Relaxed structures from a DFT study of Ir(EtCp)(cod) adsorbed on Ir(111) precovered with 3.7 NH per nm²

They can include metastable forms and reference structures, such as a clean host or a free molecule. Learned potentials proposed many of the starting structures, and made any amorphous part.

A slab (C15H27Ir151N6), relaxed in rev-vdW-DF2 with the first 100 atoms held:
199
Lattice="13.643 0 0 -6.8215 11.8152 0 0 0 32.5" pbc="T T F"
Ir 1.364 0.788 6
Ir 4.093 0.788 6
Ir 6.821 0.788 6
Ir 9.55 0.788 6
Ir 12.279 0.788 6
Ir 0 3.151 6
Ir 2.729 3.151 6
Ir 5.457 3.151 6
Ir 8.186 3.151 6
Ir 10.914 3.151 6
Ir -1.364 5.514 6
Ir 1.364 5.514 6
Ir 4.093 5.514 6
Ir 6.822 5.514 6
Ir 9.55 5.514 6
Ir -2.729 7.877 6
Ir 0 7.877 6
Ir 2.729 7.877 6
Ir 5.457 7.877 6
Ir 8.186 7.877 6
Ir -4.093 10.24 6
Ir -1.364 10.24 6
Ir 1.364 10.24 6
Ir 4.093 10.24 6
Ir 6.822 10.24 6
Ir 0 0 8.228
Ir 2.729 0 8.228
Ir 5.457 0 8.228
Ir 8.186 0 8.228
Ir 10.914 0 8.228
Ir -1.364 2.363 8.228
Ir 1.364 2.363 8.228
Ir 4.093 2.363 8.228
Ir 6.822 2.363 8.228
Ir 9.55 2.363 8.228
Ir -2.729 4.726 8.228
Ir 0 4.726 8.228
Ir 2.729 4.726 8.228
Ir 5.457 4.726 8.228
Ir 8.186 4.726 8.228
Ir -4.093 7.089 8.228
Ir -1.364 7.089 8.228
Ir 1.364 7.089 8.228
Ir 4.093 7.089 8.228
Ir 6.821 7.089 8.228
Ir -5.457 9.452 8.228
Ir -2.729 9.452 8.228
Ir 0 9.452 8.228
Ir 2.729 9.452 8.228
Ir 5.457 9.452 8.228
Ir 0 1.575 10.456
Ir 2.729 1.575 10.456
Ir 5.457 1.575 10.456
Ir 8.186 1.575 10.456
Ir 10.914 1.575 10.456
Ir -1.364 3.938 10.456
Ir 1.364 3.938 10.456
Ir 4.093 3.938 10.456
Ir 6.822 3.938 10.456
Ir 9.55 3.938 10.456
Ir -2.729 6.301 10.456
Ir 0 6.301 10.456
Ir 2.729 6.301 10.456
Ir 5.457 6.301 10.456
Ir 8.186 6.301 10.456
Ir -4.093 8.665 10.456
Ir -1.364 8.665 10.456
Ir 1.364 8.665 10.456
Ir 4.093 8.665 10.456
Ir 6.821 8.665 10.456
Ir -5.457 11.027 10.456
Ir -2.729 11.027 10.456
Ir 0 11.027 10.456
Ir 2.729 11.027 10.456
Ir 5.457 11.027 10.456
Ir 1.364 0.788 12.684
Ir 4.093 0.788 12.684
Ir 6.821 0.788 12.684
Ir 9.55 0.788 12.684
Ir 12.279 0.788 12.684
Ir 0 3.151 12.684
Ir 2.729 3.151 12.684
Ir 5.457 3.151 12.684
Ir 8.186 3.151 12.684
Ir 10.914 3.151 12.684
Ir -1.364 5.514 12.684
Ir 1.364 5.514 12.684
Ir 4.093 5.514 12.684
Ir 6.822 5.514 12.684
Ir 9.55 5.514 12.684
Ir -2.729 7.877 12.684
Ir 0 7.877 12.684
Ir 2.729 7.877 12.684
Ir 5.457 7.877 12.684
Ir 8.186 7.877 12.684
Ir -4.093 10.24 12.684
Ir -1.364 10.24 12.684
Ir 1.364 10.24 12.684
Ir 4.093 10.24 12.684
Ir 6.822 10.24 12.684
Ir 2.731 0 14.907
Ir 5.455 0.001 14.863
Ir 8.185 0.004 14.909
Ir 10.912 0.001 14.867
Ir 13.639 0 14.9
Ir 1.366 2.362 14.882
Ir 4.095 2.355 14.928
Ir 6.807 2.361 14.915
Ir 9.554 2.366 14.906
Ir 12.28 2.35 14.913
Ir 0.004 4.733 14.907
Ir 2.737 4.728 14.913
Ir 5.46 4.727 14.861
Ir 8.182 4.728 14.906
Ir 10.911 4.726 14.89
Ir -1.364 7.08 14.9
Ir 1.364 7.088 14.867
Ir 4.092 7.081 14.905
Ir 6.828 7.079 14.913
Ir 9.549 7.089 14.896
Ir -5.458 9.456 14.896
Ir -2.723 9.459 14.899
Ir 0 9.453 14.91
Ir 2.729 9.452 14.906
Ir 5.454 9.456 14.895
Ir 5.445 1.563 17.129
Ir 8.191 1.628 17.068
Ir 10.922 1.624 17.134
Ir -1.321 3.91 17.08
Ir 1.364 3.956 17.073
Ir 2.731 6.302 17.147
Ir -1.412 8.631 17.058
Ir 4.132 8.645 17.062
Ir -4.101 8.726 17.076
Ir 6.827 8.672 17.073
Ir -0.013 1.604 17.166
Ir 2.723 1.609 17.168
Ir 4.042 3.918 17.152
Ir 6.829 3.904 17.166
Ir 9.544 3.915 17.166
Ir -2.691 6.319 17.18
Ir -0.058 6.276 17.164
Ir 8.192 6.347 17.166
Ir 5.46 6.353 17.152
Ir 1.359 8.714 17.164
Ir -5.467 10.999 17.173
Ir -2.729 10.987 17.164
Ir 0.051 11.001 17.178
Ir 2.681 11.007 17.168
Ir 5.465 10.992 17.165
N 10.901 0.014 18.355
N 1.352 0.792 18.404
N 5.443 4.736 18.36
N 9.561 5.522 18.396
N 1.341 7.097 18.369
N -1.35 11.8 18.383
H 1.339 0.776 19.429
H 5.438 4.745 19.384
H 9.567 5.51 19.42
H 1.354 7.09 19.394
H -1.35 11.805 19.408
H 4.062 11.807 19.405
H 2.437 9.674 19.742
H 12.415 1.862 19.843
H 10.388 2.947 19.884
H 5.099 9.394 20.01
H 8.971 1.151 20.345
H 0.117 9.619 20.254
C 2.97 9.578 20.689
C 4.379 9.441 20.827
C 12.104 2.077 20.88
C 10.632 2.525 20.873
H 0.382 11.238 20.924
C 9.682 1.361 21.158
H -0.873 2.894 21.224
C 0.05 10.218 21.176
H 13.209 0.249 21.442
H -1.01 10.253 21.471
H 10.458 3.331 21.606
C 12.315 0.828 21.715
Ir 3.791 11.381 21.885
C 2.373 9.591 21.999
C 4.674 9.388 22.235
C 0.903 9.632 22.302
C 9.237 1.052 22.493
H 0.564 8.6 22.512
H 8.224 0.641 22.587
H 5.662 9.26 22.673
C 3.431 9.441 22.958
C 11.889 0.743 23.092
H 0.742 10.194 23.236
H 11.572 2.865 23.366
H 12.485 0.094 23.745
C 9.69 1.81 23.729
C 11.222 1.917 23.805
H 9.213 2.809 23.775
H 3.308 9.372 24.036
H 9.325 1.255 24.608
H 11.543 1.936 24.858

A slab (C15H27Ir151N6), relaxed in rev-vdW-DF2 with the first 100 atoms held:
199
Lattice="13.643 0 0 -6.8215 11.8152 0 0 0 32.5" pbc="T T F"
Ir 1.364 0.788 6
Ir 4.093 0.788 6
Ir 6.821 0.788 6
Ir 9.55 0.788 6
Ir 12.279 0.788 6
Ir 0 3.151 6
Ir 2.729 3.151 6
Ir 5.457 3.151 6
Ir 8.186 3.151 6
Ir 10.914 3.151 6
Ir -1.364 5.514 6
Ir 1.364 5.514 6
Ir 4.093 5.514 6
Ir 6.822 5.514 6
Ir 9.55 5.514 6
Ir -2.729 7.877 6
Ir 0 7.877 6
Ir 2.729 7.877 6
Ir 5.457 7.877 6
Ir 8.186 7.877 6
Ir -4.093 10.24 6
Ir -1.364 10.24 6
Ir 1.364 10.24 6
Ir 4.093 10.24 6
Ir 6.822 10.24 6
Ir 0 0 8.228
Ir 2.729 0 8.228
Ir 5.457 0 8.228
Ir 8.186 0 8.228
Ir 10.914 0 8.228
Ir -1.364 2.363 8.228
Ir 1.364 2.363 8.228
Ir 4.093 2.363 8.228
Ir 6.822 2.363 8.228
Ir 9.55 2.363 8.228
Ir -2.729 4.726 8.228
Ir 0 4.726 8.228
Ir 2.729 4.726 8.228
Ir 5.457 4.726 8.228
Ir 8.186 4.726 8.228
Ir -4.093 7.089 8.228
Ir -1.364 7.089 8.228
Ir 1.364 7.089 8.228
Ir 4.093 7.089 8.228
Ir 6.821 7.089 8.228
Ir -5.457 9.452 8.228
Ir -2.729 9.452 8.228
Ir 0 9.452 8.228
Ir 2.729 9.452 8.228
Ir 5.457 9.452 8.228
Ir 0 1.575 10.456
Ir 2.729 1.575 10.456
Ir 5.457 1.575 10.456
Ir 8.186 1.575 10.456
Ir 10.914 1.575 10.456
Ir -1.364 3.938 10.456
Ir 1.364 3.938 10.456
Ir 4.093 3.938 10.456
Ir 6.822 3.938 10.456
Ir 9.55 3.938 10.456
Ir -2.729 6.301 10.456
Ir 0 6.301 10.456
Ir 2.729 6.301 10.456
Ir 5.457 6.301 10.456
Ir 8.186 6.301 10.456
Ir -4.093 8.665 10.456
Ir -1.364 8.665 10.456
Ir 1.364 8.665 10.456
Ir 4.093 8.665 10.456
Ir 6.821 8.665 10.456
Ir -5.457 11.027 10.456
Ir -2.729 11.027 10.456
Ir 0 11.027 10.456
Ir 2.729 11.027 10.456
Ir 5.457 11.027 10.456
Ir 1.364 0.788 12.684
Ir 4.093 0.788 12.684
Ir 6.821 0.788 12.684
Ir 9.55 0.788 12.684
Ir 12.279 0.788 12.684
Ir 0 3.151 12.684
Ir 2.729 3.151 12.684
Ir 5.457 3.151 12.684
Ir 8.186 3.151 12.684
Ir 10.914 3.151 12.684
Ir -1.364 5.514 12.684
Ir 1.364 5.514 12.684
Ir 4.093 5.514 12.684
Ir 6.822 5.514 12.684
Ir 9.55 5.514 12.684
Ir -2.729 7.877 12.684
Ir 0 7.877 12.684
Ir 2.729 7.877 12.684
Ir 5.457 7.877 12.684
Ir 8.186 7.877 12.684
Ir -4.093 10.24 12.684
Ir -1.364 10.24 12.684
Ir 1.364 10.24 12.684
Ir 4.093 10.24 12.684
Ir 6.822 10.24 12.684
Ir 2.732 0 14.906
Ir 5.456 0.001 14.864
Ir 8.186 0.003 14.911
Ir 10.911 0.002 14.871
Ir 12.279 2.35 14.913
Ir 1.366 2.362 14.879
Ir 4.096 2.356 14.927
Ir 6.808 2.361 14.915
Ir 9.556 2.365 14.906
Ir 0.003 4.732 14.905
Ir 2.738 4.728 14.912
Ir 5.46 4.728 14.861
Ir 8.182 4.728 14.908
Ir 10.91 4.726 14.888
Ir -1.363 7.082 14.896
Ir 1.365 7.09 14.866
Ir 4.093 7.082 14.907
Ir 6.827 7.08 14.912
Ir 9.547 7.089 14.894
Ir -5.459 9.456 14.896
Ir -2.723 9.459 14.899
Ir 0.002 9.453 14.91
Ir 2.729 9.452 14.907
Ir 5.454 9.456 14.897
Ir 6.817 11.814 14.9
Ir 5.446 1.561 17.129
Ir 8.192 1.631 17.067
Ir 10.923 1.633 17.148
Ir -1.322 3.911 17.08
Ir 1.364 3.956 17.07
Ir -0.059 6.277 17.149
Ir 2.73 6.301 17.145
Ir -1.412 8.63 17.056
Ir 4.131 8.647 17.065
Ir -4.1 8.726 17.076
Ir 6.826 8.672 17.072
Ir -0.01 1.601 17.16
Ir 2.724 1.609 17.166
Ir 4.042 3.917 17.154
Ir 6.827 3.904 17.166
Ir 9.545 3.916 17.171
Ir -2.697 6.322 17.163
Ir 8.188 6.349 17.171
Ir 5.459 6.353 17.152
Ir 1.36 8.719 17.175
Ir -5.465 10.999 17.172
Ir -2.729 10.987 17.164
Ir 0.05 11.001 17.183
Ir 2.677 11.002 17.175
Ir 5.467 10.991 17.163
N 10.901 0.013 18.358
N 1.355 0.79 18.4
N 5.443 4.737 18.362
N 9.562 5.527 18.389
N 1.334 7.094 18.361
N -1.351 11.799 18.386
H 10.895 0.012 19.383
H 1.342 0.792 19.426
H 5.443 4.75 19.387
H 9.619 5.497 19.414
H 1.336 7.077 19.387
H -1.355 11.803 19.411
H -1.472 5.068 19.663
H 1.099 3.611 19.788
H -0.88 1.838 20.163
H 2.774 5.237 20.26
H -0.739 7.181 20.467
H -2.48 7.395 20.541
H 10.536 3.63 20.701
C -1.775 5.337 20.686
C 0.822 3.183 20.754
C -0.252 2.24 20.958
C -1.643 6.819 20.987
C 10.886 4.478 21.306
C 2.686 5.567 21.308
H 1.78 6.19 21.397
H 3.561 6.193 21.537
C 1.413 3.484 22.01
Ir -0.822 4.078 22.086
H 9.645 6.067 22.106
H 3.512 3.773 22.19
H 8.918 4.468 22.199
C 2.589 4.379 22.265
C 9.87 5.008 22.319
C -0.306 1.915 22.353
C -1.51 7.081 22.496
H -0.87 7.961 22.668
H 12.679 1.191 22.826
H -2.488 7.334 22.938
C 0.684 2.732 23.006
C -0.914 5.871 23.218
H 2.547 4.735 23.307
H 0.042 6.068 23.72
C -1.739 4.846 23.82
C 10.386 4.841 23.758
H 0.908 2.731 24.072
H 10.046 3.869 24.149
H 9.96 5.611 24.43
H -1.342 4.378 24.73

A slab (C15H27Ir151N6), relaxed in rev-vdW-DF2 with the first 100 atoms held:
199
Lattice="13.643 0 0 -6.8215 11.8152 0 0 0 32.5" pbc="T T F"
Ir 1.364 0.788 6
Ir 4.093 0.788 6
Ir 6.821 0.788 6
Ir 9.55 0.788 6
Ir 12.279 0.788 6
Ir 0 3.151 6
Ir 2.729 3.151 6
Ir 5.457 3.151 6
Ir 8.186 3.151 6
Ir 10.914 3.151 6
Ir -1.364 5.514 6
Ir 1.364 5.514 6
Ir 4.093 5.514 6
Ir 6.822 5.514 6
Ir 9.55 5.514 6
Ir -2.729 7.877 6
Ir 0 7.877 6
Ir 2.729 7.877 6
Ir 5.457 7.877 6
Ir 8.186 7.877 6
Ir -4.093 10.24 6
Ir -1.364 10.24 6
Ir 1.364 10.24 6
Ir 4.093 10.24 6
Ir 6.822 10.24 6
Ir 0 0 8.228
Ir 2.729 0 8.228
Ir 5.457 0 8.228
Ir 8.186 0 8.228
Ir 10.914 0 8.228
Ir -1.364 2.363 8.228
Ir 1.364 2.363 8.228
Ir 4.093 2.363 8.228
Ir 6.822 2.363 8.228
Ir 9.55 2.363 8.228
Ir -2.729 4.726 8.228
Ir 0 4.726 8.228
Ir 2.729 4.726 8.228
Ir 5.457 4.726 8.228
Ir 8.186 4.726 8.228
Ir -4.093 7.089 8.228
Ir -1.364 7.089 8.228
Ir 1.364 7.089 8.228
Ir 4.093 7.089 8.228
Ir 6.821 7.089 8.228
Ir -5.457 9.452 8.228
Ir -2.729 9.452 8.228
Ir 0 9.452 8.228
Ir 2.729 9.452 8.228
Ir 5.457 9.452 8.228
Ir 0 1.575 10.456
Ir 2.729 1.575 10.456
Ir 5.457 1.575 10.456
Ir 8.186 1.575 10.456
Ir 10.914 1.575 10.456
Ir -1.364 3.938 10.456
Ir 1.364 3.938 10.456
Ir 4.093 3.938 10.456
Ir 6.822 3.938 10.456
Ir 9.55 3.938 10.456
Ir -2.729 6.301 10.456
Ir 0 6.301 10.456
Ir 2.729 6.301 10.456
Ir 5.457 6.301 10.456
Ir 8.186 6.301 10.456
Ir -4.093 8.665 10.456
Ir -1.364 8.665 10.456
Ir 1.364 8.665 10.456
Ir 4.093 8.665 10.456
Ir 6.821 8.665 10.456
Ir -5.457 11.027 10.456
Ir -2.729 11.027 10.456
Ir 0 11.027 10.456
Ir 2.729 11.027 10.456
Ir 5.457 11.027 10.456
Ir 1.364 0.788 12.684
Ir 4.093 0.788 12.684
Ir 6.821 0.788 12.684
Ir 9.55 0.788 12.684
Ir 12.279 0.788 12.684
Ir 0 3.151 12.684
Ir 2.729 3.151 12.684
Ir 5.457 3.151 12.684
Ir 8.186 3.151 12.684
Ir 10.914 3.151 12.684
Ir -1.364 5.514 12.684
Ir 1.364 5.514 12.684
Ir 4.093 5.514 12.684
Ir 6.822 5.514 12.684
Ir 9.55 5.514 12.684
Ir -2.729 7.877 12.684
Ir 0 7.877 12.684
Ir 2.729 7.877 12.684
Ir 5.457 7.877 12.684
Ir 8.186 7.877 12.684
Ir -4.093 10.24 12.684
Ir -1.364 10.24 12.684
Ir 1.364 10.24 12.684
Ir 4.093 10.24 12.684
Ir 6.822 10.24 12.684
Ir 5.456 -0.001 14.861
Ir 8.186 0 14.908
Ir 10.914 0 14.861
Ir 4.088 2.349 14.919
Ir 1.363 2.36 14.879
Ir 6.815 2.353 14.901
Ir 9.56 2.365 14.905
Ir 12.28 2.35 14.918
Ir -2.731 4.728 14.891
Ir 0.002 4.734 14.905
Ir 2.727 4.73 14.901
Ir 5.46 4.729 14.888
Ir 8.189 4.73 14.891
Ir -4.093 7.095 14.912
Ir -1.366 7.084 14.902
Ir 1.362 7.092 14.871
Ir 4.089 7.089 14.891
Ir 6.835 7.096 14.914
Ir -5.457 9.457 14.879
Ir -2.732 9.457 14.911
Ir -0.003 9.451 14.913
Ir 2.73 9.452 14.908
Ir 5.466 9.455 14.911
Ir -6.82 11.813 14.92
Ir -4.092 11.812 14.923
Ir 8.186 1.625 17.065
Ir 10.913 1.628 17.138
Ir -1.318 3.915 17.082
Ir 4.088 3.941 17.076
Ir 6.781 3.917 17.079
Ir 1.367 3.965 17.069
Ir 5.456 6.298 17.077
Ir -1.412 8.627 17.062
Ir 4.127 8.633 17.063
Ir 6.791 8.641 17.148
Ir -2.681 11.02 17.129
Ir 5.419 11.015 17.137
Ir -0.003 1.616 17.155
Ir 2.73 1.624 17.163
Ir 5.449 1.631 17.16
Ir 9.543 3.9 17.168
Ir -2.697 6.309 17.18
Ir -0.05 6.272 17.163
Ir 2.788 6.266 17.173
Ir 8.147 6.265 17.163
Ir -4.067 8.687 17.152
Ir 1.364 8.71 17.163
Ir -5.467 11.035 17.229
Ir 0.054 11.008 17.182
Ir 2.677 11.007 17.17
N 5.487 0.027 18.378
N 10.883 0.025 18.367
N 1.361 0.869 18.434
N 9.548 5.497 18.396
N 1.37 7.083 18.351
N 8.175 9.371 18.417
H 5.483 0.04 19.402
H 9.552 5.484 19.42
H 1.383 7.076 19.376
H 8.171 9.329 19.442
H 4.042 11.814 19.418
H 1.347 0.885 19.459
H 12.595 1.672 19.826
H 2.121 9.879 19.804
H 10.713 2.98 19.914
H 4.742 9.294 19.921
H 9.109 1.349 20.39
H -0.169 9.97 20.451
C 2.689 9.711 20.72
C 4.079 9.415 20.778
C 12.335 1.913 20.872
C 10.924 2.523 20.896
H 0.303 11.577 21.047
C 9.854 1.47 21.189
H -0.548 2.647 21.206
C -0.12 10.606 21.349
H 6.421 11.785 21.4
H 10.854 3.336 21.638
C 12.421 0.64 21.694
H -1.149 10.766 21.705
Ir 3.771 11.389 21.886
C 2.168 9.762 22.061
C 4.442 9.307 22.168
C 0.729 9.959 22.445
C 9.403 1.202 22.53
H 8.352 0.905 22.64
H 5.43 9.058 22.55
H 0.302 8.971 22.697
C 3.251 9.484 22.958
C 12.013 0.589 23.078
H 11.943 2.73 23.377
H 0.679 10.554 23.372
H 5.722 11.686 23.716
C 11.495 1.825 23.814
C 9.96 1.893 23.763
H 9.601 2.939 23.823
H 3.18 9.409 24.041
H 9.547 1.376 24.645
H 11.833 1.795 24.861

A slab (C15H27Ir151N6), relaxed in rev-vdW-DF2 with the first 100 atoms held:
199
Lattice="13.643 0 0 -6.8215 11.8152 0 0 0 32.5" pbc="T T F"
Ir 1.364 0.788 6
Ir 4.093 0.788 6
Ir 6.821 0.788 6
Ir 9.55 0.788 6
Ir 12.279 0.788 6
Ir 0 3.151 6
Ir 2.729 3.151 6
Ir 5.457 3.151 6
Ir 8.186 3.151 6
Ir 10.914 3.151 6
Ir -1.364 5.514 6
Ir 1.364 5.514 6
Ir 4.093 5.514 6
Ir 6.822 5.514 6
Ir 9.55 5.514 6
Ir -2.729 7.877 6
Ir 0 7.877 6
Ir 2.729 7.877 6
Ir 5.457 7.877 6
Ir 8.186 7.877 6
Ir -4.093 10.24 6
Ir -1.364 10.24 6
Ir 1.364 10.24 6
Ir 4.093 10.24 6
Ir 6.822 10.24 6
Ir 0 0 8.228
Ir 2.729 0 8.228
Ir 5.457 0 8.228
Ir 8.186 0 8.228
Ir 10.914 0 8.228
Ir -1.364 2.363 8.228
Ir 1.364 2.363 8.228
Ir 4.093 2.363 8.228
Ir 6.822 2.363 8.228
Ir 9.55 2.363 8.228
Ir -2.729 4.726 8.228
Ir 0 4.726 8.228
Ir 2.729 4.726 8.228
Ir 5.457 4.726 8.228
Ir 8.186 4.726 8.228
Ir -4.093 7.089 8.228
Ir -1.364 7.089 8.228
Ir 1.364 7.089 8.228
Ir 4.093 7.089 8.228
Ir 6.821 7.089 8.228
Ir -5.457 9.452 8.228
Ir -2.729 9.452 8.228
Ir 0 9.452 8.228
Ir 2.729 9.452 8.228
Ir 5.457 9.452 8.228
Ir 0 1.575 10.456
Ir 2.729 1.575 10.456
Ir 5.457 1.575 10.456
Ir 8.186 1.575 10.456
Ir 10.914 1.575 10.456
Ir -1.364 3.938 10.456
Ir 1.364 3.938 10.456
Ir 4.093 3.938 10.456
Ir 6.822 3.938 10.456
Ir 9.55 3.938 10.456
Ir -2.729 6.301 10.456
Ir 0 6.301 10.456
Ir 2.729 6.301 10.456
Ir 5.457 6.301 10.456
Ir 8.186 6.301 10.456
Ir -4.093 8.665 10.456
Ir -1.364 8.665 10.456
Ir 1.364 8.665 10.456
Ir 4.093 8.665 10.456
Ir 6.821 8.665 10.456
Ir -5.457 11.027 10.456
Ir -2.729 11.027 10.456
Ir 0 11.027 10.456
Ir 2.729 11.027 10.456
Ir 5.457 11.027 10.456
Ir 1.364 0.788 12.684
Ir 4.093 0.788 12.684
Ir 6.821 0.788 12.684
Ir 9.55 0.788 12.684
Ir 12.279 0.788 12.684
Ir 0 3.151 12.684
Ir 2.729 3.151 12.684
Ir 5.457 3.151 12.684
Ir 8.186 3.151 12.684
Ir 10.914 3.151 12.684
Ir -1.364 5.514 12.684
Ir 1.364 5.514 12.684
Ir 4.093 5.514 12.684
Ir 6.822 5.514 12.684
Ir 9.55 5.514 12.684
Ir -2.729 7.877 12.684
Ir 0 7.877 12.684
Ir 2.729 7.877 12.684
Ir 5.457 7.877 12.684
Ir 8.186 7.877 12.684
Ir -4.093 10.24 12.684
Ir -1.364 10.24 12.684
Ir 1.364 10.24 12.684
Ir 4.093 10.24 12.684
Ir 6.822 10.24 12.684
Ir 2.725 0 14.891
Ir 5.461 0.006 14.906
Ir 8.195 0 14.913
Ir 10.917 0.001 14.861
Ir 13.64 0.001 14.906
Ir -1.359 2.353 14.909
Ir 1.362 2.362 14.894
Ir 4.092 2.355 14.898
Ir 6.821 2.363 14.867
Ir 9.549 2.356 14.905
Ir -2.732 4.73 14.893
Ir -0.001 4.73 14.895
Ir 2.734 4.734 14.898
Ir 5.458 4.727 14.909
Ir 8.187 4.726 14.906
Ir -1.368 7.09 14.9
Ir 1.368 7.09 14.906
Ir 4.092 7.091 14.864
Ir 6.822 7.092 14.912
Ir 9.547 7.091 14.871
Ir -2.727 9.439 14.914
Ir 2.73 9.445 14.93
Ir -5.453 9.455 14.906
Ir 0.002 9.451 14.882
Ir 5.443 9.45 14.915
Ir 8.186 1.576 17.142
Ir -1.361 3.945 17.067
Ir 4.045 3.905 17.057
Ir 9.591 3.921 17.065
Ir 1.358 3.999 17.075
Ir -4.084 8.725 17.142
Ir 4.082 8.651 17.129
Ir 6.827 8.718 17.067
Ir -2.684 10.999 17.081
Ir 0.001 11.045 17.073
Ir 5.391 1.546 17.156
Ir 0.005 1.621 17.16
Ir 2.764 1.596 17.179
Ir 10.917 1.627 17.151
Ir 6.816 3.993 17.169
Ir -2.713 6.263 17.162
Ir -0.007 6.276 17.166
Ir 2.728 6.262 17.163
Ir 5.508 6.274 17.185
Ir 8.135 6.275 17.175
Ir -1.376 8.693 17.17
Ir 1.359 8.698 17.169
Ir -5.463 11.003 17.171
Ir 2.68 11.009 17.157
Ir 5.464 10.994 17.165
N -4.1 7.106 18.346
N 10.907 0.014 18.366
N 1.374 0.798 18.392
N 6.782 2.366 18.354
N 4.105 7.074 18.387
N -0.011 7.877 18.405
H 10.922 0.029 19.391
H 1.365 0.805 19.417
H 6.802 2.367 19.382
H -4.1 7.124 19.371
H 4.101 7.08 19.412
H -0.022 7.849 19.429
H -0.105 4.371 19.841
H 8.507 4.248 19.887
H 9.093 1.632 20.023
H -0.691 2.145 19.976
H -2.231 5.22 20.303
H 7.576 6.353 20.498
C 8.54 3.658 20.803
C 8.859 2.269 20.875
C -0.412 4.088 20.863
C -0.452 2.557 20.973
C -1.781 4.696 21.159
H 0.541 2.149 21.258
H 9.152 6.681 21.278
H 0.347 4.518 21.537
C 8.068 6.589 21.455
H 11.814 1.038 21.777
H 7.7 7.571 21.787
C 12.118 2.084 21.935
Ir 10.448 3.366 22.042
C 8.275 4.142 22.135
C 8.836 1.893 22.269
C -2.151 5.157 22.474
C 7.797 5.516 22.508
H -2.829 6.019 22.523
H 9.005 0.893 22.662
H 6.708 5.459 22.69
C 8.438 3.044 23.037
C 11.973 2.588 23.282
H 0.285 3.509 23.407
H 8.249 5.805 23.471
H -0.418 5.783 23.633
C -1.244 5.047 23.689
C -0.706 3.619 23.873
H 11.556 1.887 24.015
H 8.274 3.076 24.112
H -1.842 5.323 24.573
H -0.561 3.41 24.944
